Relaxed surfaces of TiCuGe (I4/mmm)

Miller indices refer to the conventional cell with roughly a = 3.6 Å, c = 26.3 Å. A slab's termination, or an adsorbate's site, needn't be the most stable one. Unless it was free, the lattice is the bulk crystal's, which may come from another functional.

A (114) slab (16 Cu, 16 Ge and 16 Ti atoms), relaxed in RPBE:
48
Lattice="5.2303 0 0 2.6152 14.3143 0 0 0 23.1775" pbc="T T F"
Ge 2.615 5.955 7.237
Ge 2.615 13.129 7.271
Ti 5.23 6.368 7.777
Cu 1.286 3.871 7.856
Cu 3.945 3.871 7.856
Ti 5.23 13.55 7.86
Cu 3.873 11.038 8.001
Cu 6.588 11.038 8.001
Ge 2.615 1.796 8.227
Ge 5.23 8.926 8.179
Ti 5.23 1.147 8.425
Ti 2.615 8.258 8.435
Ge 5.23 4.901 9.846
Ge 5.23 12.111 9.943
Ti 2.615 5.501 9.959
Ti 2.615 12.68 9.989
Cu 1.335 2.832 10.298
Cu 3.896 2.832 10.298
Cu 3.931 9.973 10.34
Cu 6.53 9.973 10.34
Ti 2.615 0.29 10.721
Ti 5.23 7.422 10.655
Ge 5.23 0.799 11.015
Ge 2.615 7.887 10.993
Ge 2.615 3.96 12.162
Ge 2.615 11.186 12.184
Ti 5.23 4.469 12.456
Ti 5.23 11.651 12.523
Cu 3.931 9.1 12.837
Cu 6.53 9.1 12.837
Cu 1.28 1.927 12.879
Cu 3.95 1.927 12.879
Ti 2.615 6.393 13.189
Ge 5.23 6.962 13.234
Ti 2.615 13.572 13.219
Ge 5.23 14.172 13.331
Ti 2.615 10.815 14.743
Ti 2.615 3.612 14.753
Ge 5.23 2.963 14.951
Ge 5.23 10.147 14.998
Cu 3.873 8.035 15.176
Cu 6.588 8.035 15.176
Cu 1.329 0.887 15.321
Cu 3.901 0.887 15.321
Ti 5.23 5.523 15.317
Ti 5.23 12.705 15.401
Ge 2.615 5.944 15.907
Ge 2.615 13.118 15.94

A (114) slab with H added as an adsorbate (32 Cu, 32 Ge, 1 H and 32 Ti atoms), relaxed in RPBE with the first 48 atoms held:
97
Lattice="10.4607 0 0 2.6152 14.3143 0 0 0 23.1775" pbc="T T F"
Ge 2.615 5.955 5.987
Ge 7.846 5.955 5.987
Ge 2.615 13.129 6.021
Ge 7.846 13.129 6.021
Ti 5.23 6.368 6.527
Ti 10.461 6.368 6.527
Cu 1.286 3.871 6.606
Cu 3.945 3.871 6.606
Cu 6.516 3.871 6.606
Cu 9.175 3.871 6.606
Ti 5.23 13.55 6.61
Ti 10.461 13.55 6.61
Cu 3.873 11.038 6.751
Cu 6.588 11.038 6.751
Cu 9.103 11.038 6.751
Cu 11.818 11.038 6.751
Ge 5.23 8.926 6.929
Ge 10.461 8.926 6.929
Ge 2.615 1.796 6.977
Ge 7.846 1.796 6.977
Ti 5.23 1.147 7.175
Ti 10.461 1.147 7.175
Ti 2.615 8.258 7.185
Ti 7.846 8.258 7.185
Ge 5.23 4.901 8.596
Ge 10.461 4.901 8.596
Ti 2.615 5.501 8.709
Ti 7.846 5.501 8.709
Ge 5.23 12.111 8.693
Ge 10.461 12.111 8.693
Ti 2.615 12.68 8.739
Ti 7.846 12.68 8.739
Cu 1.335 2.832 9.048
Cu 3.896 2.832 9.048
Cu 6.565 2.832 9.048
Cu 9.126 2.832 9.048
Cu 3.931 9.973 9.09
Cu 6.53 9.973 9.09
Cu 9.161 9.973 9.09
Cu 11.76 9.973 9.09
Ti 5.23 7.422 9.405
Ti 10.461 7.422 9.405
Ti 2.615 0.29 9.471
Ti 7.846 0.29 9.471
Ge 2.615 7.887 9.743
Ge 7.846 7.887 9.743
Ge 5.23 0.799 9.765
Ge 10.461 0.799 9.765
Ge 2.615 3.941 10.938
Ge 7.846 3.971 10.897
Ge 2.615 11.195 10.938
Ge 7.846 11.196 10.938
Ti 5.227 4.467 11.202
Ti 10.464 4.469 11.201
Ti 5.23 11.645 11.272
Ti 10.461 11.657 11.28
Cu 1.277 1.91 11.634
Cu 3.952 1.909 11.634
Cu 6.522 1.929 11.604
Cu 9.169 1.929 11.604
Cu 3.928 9.098 11.587
Cu 6.529 9.101 11.584
Cu 9.16 9.104 11.587
Cu 11.759 9.103 11.586
Ti 2.616 6.396 11.937
Ti 7.847 6.395 11.934
Ge 5.23 6.959 11.983
Ge 10.462 6.962 11.984
Ti 2.632 13.586 11.992
Ti 7.829 13.587 11.991
Ge 5.23 14.16 12.085
Ge 10.461 14.178 12.091
Ti 7.844 3.624 13.477
Ti 2.619 10.816 13.493
Ti 7.84 10.816 13.491
Ge 5.263 2.965 13.647
Ge 10.427 2.966 13.647
Ti 2.614 3.537 13.56
Ge 5.228 10.128 13.754
Ge 10.461 10.138 13.75
Cu 3.872 8.018 13.925
Cu 6.591 8.03 13.923
Cu 9.105 8.032 13.925
Cu 11.823 8.025 13.92
Cu 1.327 0.902 14.127
Cu 3.901 0.902 14.128
Cu 6.553 0.882 14.058
Cu 9.136 0.883 14.058
Ti 5.237 5.517 14.059
Ti 10.456 5.519 14.059
Ti 5.229 12.672 14.139
Ti 10.46 12.688 14.144
Ge 2.615 5.91 14.643
Ge 7.846 5.943 14.657
Ge 2.619 13.116 14.698
Ge 7.839 13.115 14.697
H 2.614 1.837 14.776

A (114) slab with H added as an adsorbate (32 Cu, 32 Ge, 1 H and 32 Ti atoms), relaxed in RPBE with the first 48 atoms held:
97
Lattice="10.4607 0 0 2.6152 14.3143 0 0 0 23.1775" pbc="T T F"
Ge 2.615 5.955 5.987
Ge 7.846 5.955 5.987
Ge 2.615 13.129 6.021
Ge 7.846 13.129 6.021
Ti 5.23 6.368 6.527
Ti 10.461 6.368 6.527
Cu 1.286 3.871 6.606
Cu 3.945 3.871 6.606
Cu 6.516 3.871 6.606
Cu 9.175 3.871 6.606
Ti 5.23 13.55 6.61
Ti 10.461 13.55 6.61
Cu 3.873 11.038 6.751
Cu 6.588 11.038 6.751
Cu 9.103 11.038 6.751
Cu 11.818 11.038 6.751
Ge 5.23 8.926 6.929
Ge 10.461 8.926 6.929
Ge 2.615 1.796 6.977
Ge 7.846 1.796 6.977
Ti 5.23 1.147 7.175
Ti 10.461 1.147 7.175
Ti 2.615 8.258 7.185
Ti 7.846 8.258 7.185
Ge 5.23 4.901 8.596
Ge 10.461 4.901 8.596
Ti 2.615 5.501 8.709
Ti 7.846 5.501 8.709
Ge 5.23 12.111 8.693
Ge 10.461 12.111 8.693
Ti 2.615 12.68 8.739
Ti 7.846 12.68 8.739
Cu 1.335 2.832 9.048
Cu 3.896 2.832 9.048
Cu 6.565 2.832 9.048
Cu 9.126 2.832 9.048
Cu 3.931 9.973 9.09
Cu 6.53 9.973 9.09
Cu 9.161 9.973 9.09
Cu 11.76 9.973 9.09
Ti 5.23 7.422 9.405
Ti 10.461 7.422 9.405
Ti 2.615 0.29 9.471
Ti 7.846 0.29 9.471
Ge 2.615 7.887 9.743
Ge 7.846 7.887 9.743
Ge 5.23 0.799 9.765
Ge 10.461 0.799 9.765
Ge 2.616 3.939 10.908
Ge 7.845 3.966 10.906
Ge 2.615 11.192 10.939
Ge 7.847 11.192 10.939
Ti 5.221 4.469 11.214
Ti 10.47 4.464 11.212
Ti 5.231 11.638 11.261
Ti 10.46 11.655 11.269
Cu 6.511 1.936 11.618
Cu 9.179 1.935 11.618
Cu 3.929 9.102 11.586
Cu 6.531 9.102 11.586
Cu 9.161 9.1 11.582
Cu 11.76 9.1 11.581
Cu 1.286 1.91 11.666
Cu 3.944 1.909 11.666
Ti 2.617 6.385 11.933
Ti 7.845 6.393 11.937
Ge 5.23 6.969 11.987
Ge 10.462 6.963 11.984
Ti 2.628 13.582 11.98
Ti 7.833 13.582 11.98
Ge 5.23 14.142 12.057
Ge 10.461 14.184 12.081
Ti 7.845 3.615 13.492
Ti 2.614 3.679 13.494
Ti 2.617 10.796 13.494
Ti 7.842 10.796 13.496
Ge 5.226 2.959 13.695
Ge 10.464 2.958 13.694
Ge 10.459 10.136 13.738
Ge 5.232 10.178 13.745
Cu 6.584 8.047 13.926
Cu 9.098 8.032 13.921
Cu 11.824 8.04 13.919
Cu 3.877 8.054 13.928
Cu 1.318 0.886 14.141
Cu 3.911 0.886 14.141
Cu 6.554 0.882 14.061
Cu 9.136 0.882 14.061
Ti 5.223 5.529 14.066
Ti 10.468 5.528 14.066
Ti 10.46 12.685 14.127
Ti 5.23 12.775 14.19
Ge 7.843 5.945 14.653
Ge 2.616 5.975 14.676
Ge 2.573 13.087 14.665
Ge 7.886 13.087 14.666
H 2.614 0.332 15.117

A (114) slab with N added as an adsorbate (32 Cu, 32 Ge, 1 N and 32 Ti atoms), relaxed in RPBE with the first 48 atoms held:
97
Lattice="10.4607 0 0 2.6152 14.3143 0 0 0 23.1775" pbc="T T F"
Ge 2.615 5.955 5.987
Ge 7.846 5.955 5.987
Ge 2.615 13.129 6.021
Ge 7.846 13.129 6.021
Ti 5.23 6.368 6.527
Ti 10.461 6.368 6.527
Cu 1.286 3.871 6.606
Cu 3.945 3.871 6.606
Cu 6.516 3.871 6.606
Cu 9.175 3.871 6.606
Ti 5.23 13.55 6.61
Ti 10.461 13.55 6.61
Cu 3.873 11.038 6.751
Cu 6.588 11.038 6.751
Cu 9.103 11.038 6.751
Cu 11.818 11.038 6.751
Ge 5.23 8.926 6.929
Ge 10.461 8.926 6.929
Ge 2.615 1.796 6.977
Ge 7.846 1.796 6.977
Ti 5.23 1.147 7.175
Ti 10.461 1.147 7.175
Ti 2.615 8.258 7.185
Ti 7.846 8.258 7.185
Ge 5.23 4.901 8.596
Ge 10.461 4.901 8.596
Ti 2.615 5.501 8.709
Ti 7.846 5.501 8.709
Ge 5.23 12.111 8.693
Ge 10.461 12.111 8.693
Ti 2.615 12.68 8.739
Ti 7.846 12.68 8.739
Cu 1.335 2.832 9.048
Cu 3.896 2.832 9.048
Cu 6.565 2.832 9.048
Cu 9.126 2.832 9.048
Cu 3.931 9.973 9.09
Cu 6.53 9.973 9.09
Cu 9.161 9.973 9.09
Cu 11.76 9.973 9.09
Ti 5.23 7.422 9.405
Ti 10.461 7.422 9.405
Ti 2.615 0.29 9.471
Ti 7.846 0.29 9.471
Ge 2.615 7.887 9.743
Ge 7.846 7.887 9.743
Ge 5.23 0.799 9.765
Ge 10.461 0.799 9.765
Ge 7.847 3.973 10.905
Ge 2.615 11.188 10.935
Ge 7.84 11.186 10.931
Ge 2.607 3.96 10.958
Ti 5.221 4.472 11.191
Ti 10.454 4.48 11.204
Ti 5.229 11.646 11.269
Ti 10.455 11.659 11.271
Cu 11.739 9.12 11.54
Cu 1.287 1.939 11.644
Cu 3.939 1.935 11.62
Cu 6.546 1.914 11.57
Cu 9.195 1.93 11.627
Cu 3.935 9.095 11.578
Cu 6.523 9.087 11.593
Cu 9.155 9.106 11.581
Ti 2.609 6.4 11.919
Ti 7.833 6.403 11.944
Ge 5.219 6.936 12.028
Ge 10.462 6.971 12.003
Ti 2.62 13.576 11.963
Ti 7.847 13.574 11.962
Ge 5.232 14.167 12.075
Ge 10.47 14.171 12.08
Ti 7.873 3.612 13.488
Ti 2.59 10.809 13.49
Ti 7.809 10.826 13.487
Ge 5.319 2.884 13.553
Ge 10.481 2.967 13.697
Ti 2.702 3.673 13.702
Ge 5.199 10.147 13.736
Ge 10.401 10.197 13.74
Cu 3.835 8.023 13.913
Cu 9.049 8.053 13.918
Cu 11.77 8.184 13.876
Cu 6.543 8.038 13.954
Cu 1.337 0.884 14.073
Cu 3.914 0.889 14.059
Cu 6.59 0.856 14.085
Cu 9.15 0.897 14.071
Ti 10.324 5.522 14.077
Ti 5.228 12.71 14.146
Ti 5.099 5.478 14.206
Ti 10.462 12.726 14.168
Ge 7.777 5.94 14.683
Ge 2.617 13.117 14.687
Ge 7.838 13.121 14.692
Ge 2.36 6.161 14.761
N 3.619 4.653 15.062

A (114) slab with N added as an adsorbate (32 Cu, 32 Ge, 1 N and 32 Ti atoms), relaxed in RPBE with the first 48 atoms held:
97
Lattice="10.4607 0 0 2.6152 14.3143 0 0 0 23.1775" pbc="T T F"
Ge 2.615 5.955 5.987
Ge 7.846 5.955 5.987
Ge 2.615 13.129 6.021
Ge 7.846 13.129 6.021
Ti 5.23 6.368 6.527
Ti 10.461 6.368 6.527
Cu 1.286 3.871 6.606
Cu 3.945 3.871 6.606
Cu 6.516 3.871 6.606
Cu 9.175 3.871 6.606
Ti 5.23 13.55 6.61
Ti 10.461 13.55 6.61
Cu 3.873 11.038 6.751
Cu 6.588 11.038 6.751
Cu 9.103 11.038 6.751
Cu 11.818 11.038 6.751
Ge 5.23 8.926 6.929
Ge 10.461 8.926 6.929
Ge 2.615 1.796 6.977
Ge 7.846 1.796 6.977
Ti 5.23 1.147 7.175
Ti 10.461 1.147 7.175
Ti 2.615 8.258 7.185
Ti 7.846 8.258 7.185
Ge 5.23 4.901 8.596
Ge 10.461 4.901 8.596
Ti 2.615 5.501 8.709
Ti 7.846 5.501 8.709
Ge 5.23 12.111 8.693
Ge 10.461 12.111 8.693
Ti 2.615 12.68 8.739
Ti 7.846 12.68 8.739
Cu 1.335 2.832 9.048
Cu 3.896 2.832 9.048
Cu 6.565 2.832 9.048
Cu 9.126 2.832 9.048
Cu 3.931 9.973 9.09
Cu 6.53 9.973 9.09
Cu 9.161 9.973 9.09
Cu 11.76 9.973 9.09
Ti 5.23 7.422 9.405
Ti 10.461 7.422 9.405
Ti 2.615 0.29 9.471
Ti 7.846 0.29 9.471
Ge 2.615 7.887 9.743
Ge 7.846 7.887 9.743
Ge 5.23 0.799 9.765
Ge 10.461 0.799 9.765
Ge 7.846 3.979 10.887
Ge 2.615 11.19 10.937
Ge 7.847 11.192 10.934
Ge 2.615 3.92 10.98
Ti 5.224 4.448 11.198
Ti 10.467 4.449 11.197
Ti 5.23 11.629 11.271
Ti 10.462 11.645 11.273
Cu 6.524 1.924 11.594
Cu 9.166 1.924 11.594
Cu 3.935 9.09 11.576
Cu 6.528 9.091 11.578
Cu 9.164 9.092 11.576
Cu 11.756 9.092 11.575
Cu 1.276 1.911 11.671
Cu 3.953 1.911 11.671
Ti 2.615 6.412 11.932
Ti 7.846 6.407 11.938
Ge 5.227 6.938 11.985
Ge 10.465 6.939 11.985
Ti 2.634 13.577 11.996
Ti 7.827 13.579 11.997
Ge 5.23 14.145 12.087
Ge 10.461 14.162 12.084
Ti 7.844 3.643 13.45
Ti 2.619 10.795 13.487
Ti 7.841 10.8 13.482
Ge 5.326 2.978 13.642
Ge 10.364 2.979 13.641
Ge 5.229 10.121 13.746
Ge 10.462 10.122 13.729
Ti 2.614 3.384 13.862
Cu 3.877 8.023 13.922
Cu 6.588 8.031 13.924
Cu 9.099 8.033 13.923
Cu 11.818 8.025 13.919
Cu 6.563 0.869 14.042
Cu 9.127 0.869 14.041
Ti 5.252 5.525 14.081
Ti 10.439 5.527 14.082
Ti 5.23 12.657 14.147
Ti 10.461 12.663 14.135
Cu 1.276 0.842 14.191
Cu 3.953 0.842 14.192
Ge 2.615 5.946 14.632
Ge 7.845 5.947 14.667
Ge 2.596 13.08 14.693
Ge 7.865 13.08 14.695
N 2.615 1.996 14.974

A (114) slab (32 Cu, 32 Ge and 32 Ti atoms), relaxed in RPBE with the first 48 atoms held:
96
Lattice="10.4607 0 0 2.6152 14.3143 0 0 0 23.1775" pbc="T T F"
Ge 2.615 5.955 5.987
Ge 7.846 5.955 5.987
Ge 2.615 13.129 6.021
Ge 7.846 13.129 6.021
Ti 5.23 6.368 6.527
Ti 10.461 6.368 6.527
Cu 1.286 3.871 6.606
Cu 3.945 3.871 6.606
Cu 6.516 3.871 6.606
Cu 9.175 3.871 6.606
Ti 5.23 13.55 6.61
Ti 10.461 13.55 6.61
Cu 3.873 11.038 6.751
Cu 6.588 11.038 6.751
Cu 9.103 11.038 6.751
Cu 11.818 11.038 6.751
Ge 5.23 8.926 6.929
Ge 10.461 8.926 6.929
Ge 2.615 1.796 6.977
Ge 7.846 1.796 6.977
Ti 5.23 1.147 7.175
Ti 10.461 1.147 7.175
Ti 2.615 8.258 7.185
Ti 7.846 8.258 7.185
Ge 5.23 4.901 8.596
Ge 10.461 4.901 8.596
Ti 2.615 5.501 8.709
Ti 7.846 5.501 8.709
Ge 5.23 12.111 8.693
Ge 10.461 12.111 8.693
Ti 2.615 12.68 8.739
Ti 7.846 12.68 8.739
Cu 1.335 2.832 9.048
Cu 3.896 2.832 9.048
Cu 6.565 2.832 9.048
Cu 9.126 2.832 9.048
Cu 3.931 9.973 9.09
Cu 6.53 9.973 9.09
Cu 9.161 9.973 9.09
Cu 11.76 9.973 9.09
Ti 5.23 7.422 9.405
Ti 10.461 7.422 9.405
Ti 2.615 0.29 9.471
Ti 7.846 0.29 9.471
Ge 2.615 7.887 9.743
Ge 7.846 7.887 9.743
Ge 5.23 0.799 9.765
Ge 10.461 0.799 9.765
Ge 2.615 3.956 10.913
Ge 7.844 3.959 10.912
Ge 2.616 11.186 10.934
Ge 7.848 11.185 10.934
Ti 5.226 4.476 11.21
Ti 10.46 4.473 11.206
Ti 5.233 11.651 11.269
Ti 10.462 11.652 11.271
Cu 1.281 1.928 11.632
Cu 3.949 1.926 11.635
Cu 6.512 1.926 11.627
Cu 9.182 1.927 11.63
Cu 3.936 9.103 11.583
Cu 6.537 9.1 11.595
Cu 9.167 9.103 11.583
Cu 11.767 9.101 11.594
Ti 2.62 6.388 11.94
Ti 7.85 6.392 11.938
Ge 5.233 6.966 11.988
Ge 10.464 6.966 11.985
Ti 2.616 13.572 11.968
Ti 7.846 13.571 11.967
Ge 5.23 14.169 12.08
Ge 10.462 14.171 12.08
Ti 2.619 3.628 13.502
Ti 7.85 3.613 13.502
Ti 2.613 10.82 13.492
Ti 7.843 10.819 13.493
Ge 5.235 2.962 13.7
Ge 10.469 2.963 13.699
Ge 5.229 10.147 13.749
Ge 10.457 10.15 13.748
Cu 3.865 8.041 13.92
Cu 6.579 8.034 13.935
Cu 9.093 8.036 13.917
Cu 11.813 8.041 13.931
Cu 1.328 0.882 14.066
Cu 3.904 0.886 14.067
Cu 6.558 0.883 14.067
Cu 9.133 0.889 14.066
Ti 5.219 5.522 14.064
Ti 10.454 5.523 14.06
Ti 5.231 12.706 14.152
Ti 10.46 12.707 14.151
Ge 7.834 5.945 14.651
Ge 2.605 5.955 14.66
Ge 2.615 13.119 14.694
Ge 7.844 13.118 14.695
